Relaxed point defects in Cd3I6Sb2 (P-3m1)

Each is one defect in a periodic cell, named by the atoms that it adds and removes. Nearby atoms may have rearranged, and its site needn't be the most stable one. Unless it was free, the lattice is the bulk crystal's, which may come from another functional.

One interstitial H atom (Cd21HI42Sb14, charge +1), loosely relaxed in r2SCAN+rVV10:
78
Lattice="-8.4265 -7.2976 0 -10.5332 3.6488 0 0 0 -25.6303" pbc="T T T"
Cd -8.424 -7.289 -25.617
Cd -14.745 -3.643 -25.626
Cd -10.531 -3.64 -25.621
Cd -6.317 -3.644 -25.625
Cd -12.639 0.007 -25.626
Cd -8.427 0.009 -25.625
Cd -4.21 0.007 -25.624
I -12.635 -4.854 -23.878
I -8.425 -4.848 -23.874
I -14.743 -1.207 -23.879
I -10.531 -1.203 -23.877
I -6.319 -1.207 -23.885
I -2.102 -1.204 -23.879
I -8.424 2.447 -23.877
I -10.492 -6.044 -20.413
I -16.829 -2.39 -20.408
I -12.603 -2.394 -20.408
I -8.415 -2.397 -20.399
I -4.197 -2.4 -20.412
I -10.51 1.251 -20.411
I -6.299 1.251 -20.435
Cd -12.609 -4.842 -18.725
Cd -8.401 -4.83 -18.675
Cd -14.72 -1.179 -18.694
Cd -10.514 -1.18 -18.665
Cd -6.307 -1.183 -18.702
Cd -2.084 -1.188 -18.691
Cd -8.402 2.474 -18.717
I -14.702 -3.637 -16.952
I -8.398 -7.268 -16.912
I -10.51 -3.631 -16.904
I -6.295 -3.621 -16.907
I -12.627 0.033 -16.909
I -4.21 0.019 -16.94
I -8.403 0.055 -16.93
Sb -10.7 -6.2 -13.681
Sb -16.605 -2.539 -13.716
Sb -8.379 -2.165 -13.688
Sb -12.579 -2.409 -13.596
Sb -4.194 -2.416 -13.558
Sb -10.521 1.241 -13.577
Sb -6.295 1.244 -13.529
Sb -8.372 -4.858 -12.687
Sb -12.604 -4.846 -11.969
Sb -14.693 -1.248 -11.98
Sb -10.504 -1.207 -11.978
Sb -8.42 2.432 -11.97
Sb -6.29 -1.223 -11.938
Sb -2.081 -1.238 -11.95
H -8.347 -4.875 -10.963
I -6.305 -3.662 -8.75
I -14.718 -3.66 -8.723
I -10.5 -3.661 -8.74
I -18.94 -3.642 -8.722
I -12.612 -0.011 -8.737
I -8.411 0.008 -8.717
I -4.195 -0.001 -8.722
Cd -16.833 -2.44 -6.957
Cd -12.619 -2.446 -6.956
Cd -8.407 -2.447 -6.971
Cd -4.188 -2.447 -6.976
Cd -10.507 -6.09 -6.944
Cd -10.512 1.205 -6.94
Cd -6.299 1.209 -6.942
I -12.618 -4.876 -5.231
I -8.4 -4.879 -5.232
I -14.731 -1.225 -5.237
I -10.517 -1.24 -5.235
I -6.296 -1.24 -5.25
I -2.09 -1.235 -5.233
I -8.407 2.426 -5.228
I -10.53 -6.08 -1.738
I -16.851 -2.432 -1.741
I -12.641 -2.431 -1.741
I -8.425 -2.427 -1.74
I -4.212 -2.431 -1.745
I -10.532 1.222 -1.74
I -6.318 1.216 -1.742

One interstitial H atom (Cd21HI42Sb14, charge -1), relaxed in r2SCAN+rVV10:
78
Lattice="-8.4265 -7.2976 0 -10.5332 3.6488 0 0 0 -25.6303" pbc="T T T"
Cd -14.777 -3.648 -25.618
Cd -10.57 -3.638 -25.625
Cd -6.361 -3.64 -25.618
Cd -12.673 0.013 -25.608
Cd -4.242 0.011 -25.621
Cd -0.035 0.01 -25.617
I -12.675 -4.862 -23.889
I -8.477 -4.838 -23.899
I -14.781 -1.199 -23.887
I -10.56 -1.198 -23.899
I -6.358 -1.197 -23.905
I -2.128 -1.191 -23.887
I -8.455 2.437 -23.906
I -17.111 -2.528 -20.63
I -12.545 -2.483 -20.516
I -4.231 -2.24 -20.537
I -8.403 -2.376 -20.417
I -10.525 1.229 -20.417
I -6.326 1.257 -20.365
I -10.558 -6.009 -20.329
Cd -14.614 -1.015 -19.145
Cd -10.545 -1.187 -18.661
Cd -2.02 -1.194 -18.671
Cd -12.687 -4.812 -18.564
Cd -8.278 -4.787 -18.65
Cd -6.35 -1.175 -18.558
Cd -8.311 2.642 -18.62
H -15.472 -1.876 -18.002
I -12.621 0.045 -16.96
I -8.516 0.092 -16.953
I -8.368 -7.221 -16.915
I -10.552 -3.625 -16.928
I -4.129 -0.088 -16.921
I -6.565 -3.402 -16.732
I -14.666 -4 -16.609
Sb -16.867 -2.449 -13.67
Sb -10.546 -6.108 -13.644
Sb -4.254 -2.454 -13.594
Sb -12.639 -2.435 -13.644
Sb -6.348 1.099 -13.581
Sb -10.571 1.177 -13.589
Sb -8.482 -2.415 -13.546
Sb -12.656 -4.908 -12.074
Sb -14.764 -1.287 -12.059
Sb -8.443 2.401 -12.055
Sb -8.441 -4.931 -12.05
Sb -10.603 -1.252 -11.958
Sb -2.139 -1.244 -12.027
Sb -6.343 -1.316 -11.936
I -14.763 -3.694 -8.697
I -10.552 -3.696 -8.696
I -6.337 -3.703 -8.682
I -12.676 -0.038 -8.694
I -8.446 -0.041 -8.701
I -4.23 -0.038 -8.694
I -10.549 3.6 -8.689
Cd -10.55 -6.127 -6.953
Cd -12.66 -2.479 -6.965
Cd -8.444 -2.48 -6.963
Cd -4.231 -2.476 -6.951
Cd -10.553 1.169 -6.96
Cd -6.335 1.172 -6.959
Cd -16.867 -2.484 -6.949
I -12.659 -4.907 -5.207
I -8.445 -4.912 -5.207
I -14.761 -1.267 -5.205
I -10.551 -1.266 -5.218
I -6.339 -1.263 -5.21
I -2.125 -1.263 -5.208
I -8.448 2.374 -5.205
I -10.564 -6.081 -1.755
I -8.458 -2.429 -1.763
I -10.578 1.219 -1.754
I -6.341 1.218 -1.763
I -16.886 -2.437 -1.739
I -12.678 -2.43 -1.741
I -4.248 -2.436 -1.738
Cd -8.461 0.013 -0.011

One interstitial H atom (Cd21HI42Sb14, atomic moments summing to 0.6 μB), relaxed in r2SCAN+rVV10:
78
Lattice="-8.4265 -7.2976 0 -10.5332 3.6488 0 0 0 -25.6303" pbc="T T T"
Cd -8.488 -7.228 -25.614
Cd -10.613 -3.64 -25.595
H -5.38 -4.184 -24.69
I -12.692 -4.895 -23.879
I -8.522 -4.831 -23.878
I -10.517 -1.182 -23.901
I -2.154 -1.215 -23.876
I -6.39 -1.137 -23.9
I -8.487 2.509 -23.867
I -14.468 -1.367 -23.629
I -10.535 -6.056 -20.393
I -16.856 -2.396 -20.394
I -12.607 -2.417 -20.36
I -8.422 -2.401 -20.394
I -4.215 -2.398 -20.396
I -10.532 1.243 -20.396
I -6.317 1.245 -20.39
Cd -8.427 -4.836 -18.659
Cd -14.745 -1.187 -18.653
Cd -2.104 -1.191 -18.654
Cd -8.423 2.459 -18.659
Cd -12.636 -4.854 -18.639
Cd -10.514 -1.187 -18.638
Cd -6.32 -1.191 -18.641
I -8.421 -7.276 -16.913
I -14.744 -3.627 -16.908
I -10.523 -3.633 -16.899
I -6.316 -3.629 -16.901
I -12.639 0.019 -16.906
I -8.419 0.026 -16.894
I -4.213 0.015 -16.895
Sb -10.529 -6.075 -13.594
Sb -16.849 -2.424 -13.596
Sb -12.632 -2.426 -13.595
Sb -8.418 -2.427 -13.591
Sb -4.209 -2.423 -13.588
Sb -10.526 1.221 -13.591
Sb -6.316 1.22 -13.587
Sb -12.634 -4.882 -12.013
Sb -8.421 -4.884 -12.012
Sb -14.741 -1.235 -12.015
Sb -10.526 -1.236 -12.012
Sb -6.316 -1.235 -12.004
Sb -2.099 -1.232 -12.011
Sb -8.422 2.418 -12.01
I -14.75 -3.672 -8.706
I -10.536 -3.672 -8.699
I -6.319 -3.67 -8.698
I -12.642 -0.021 -8.713
I -8.426 -0.021 -8.702
I -4.214 -0.02 -8.699
I -10.536 3.633 -8.696
Cd -16.855 -2.46 -6.951
Cd -12.649 -2.459 -6.97
Cd -8.43 -2.457 -6.954
Cd -4.211 -2.46 -6.96
Cd -10.537 1.193 -6.963
Cd -6.32 1.19 -6.956
Cd -10.537 -6.107 -6.945
I -12.649 -4.888 -5.213
I -8.431 -4.895 -5.212
I -14.751 -1.247 -5.218
I -10.551 -1.239 -5.227
I -6.318 -1.247 -5.216
I -2.106 -1.246 -5.221
I -8.434 2.394 -5.222
I -8.592 -2.348 -1.85
I -16.883 -2.466 -1.757
I -4.191 -2.408 -1.772
I -6.353 1.225 -1.766
I -10.589 -6.048 -1.744
I -12.705 -2.416 -1.713
I -10.567 1.26 -1.738
Cd -6.583 -3.49 -0.273
Cd -14.807 -3.658 0.002
Cd -12.66 0.038 -0.001
Cd -4.261 -0.011 0.002
Cd -8.46 0.086 0
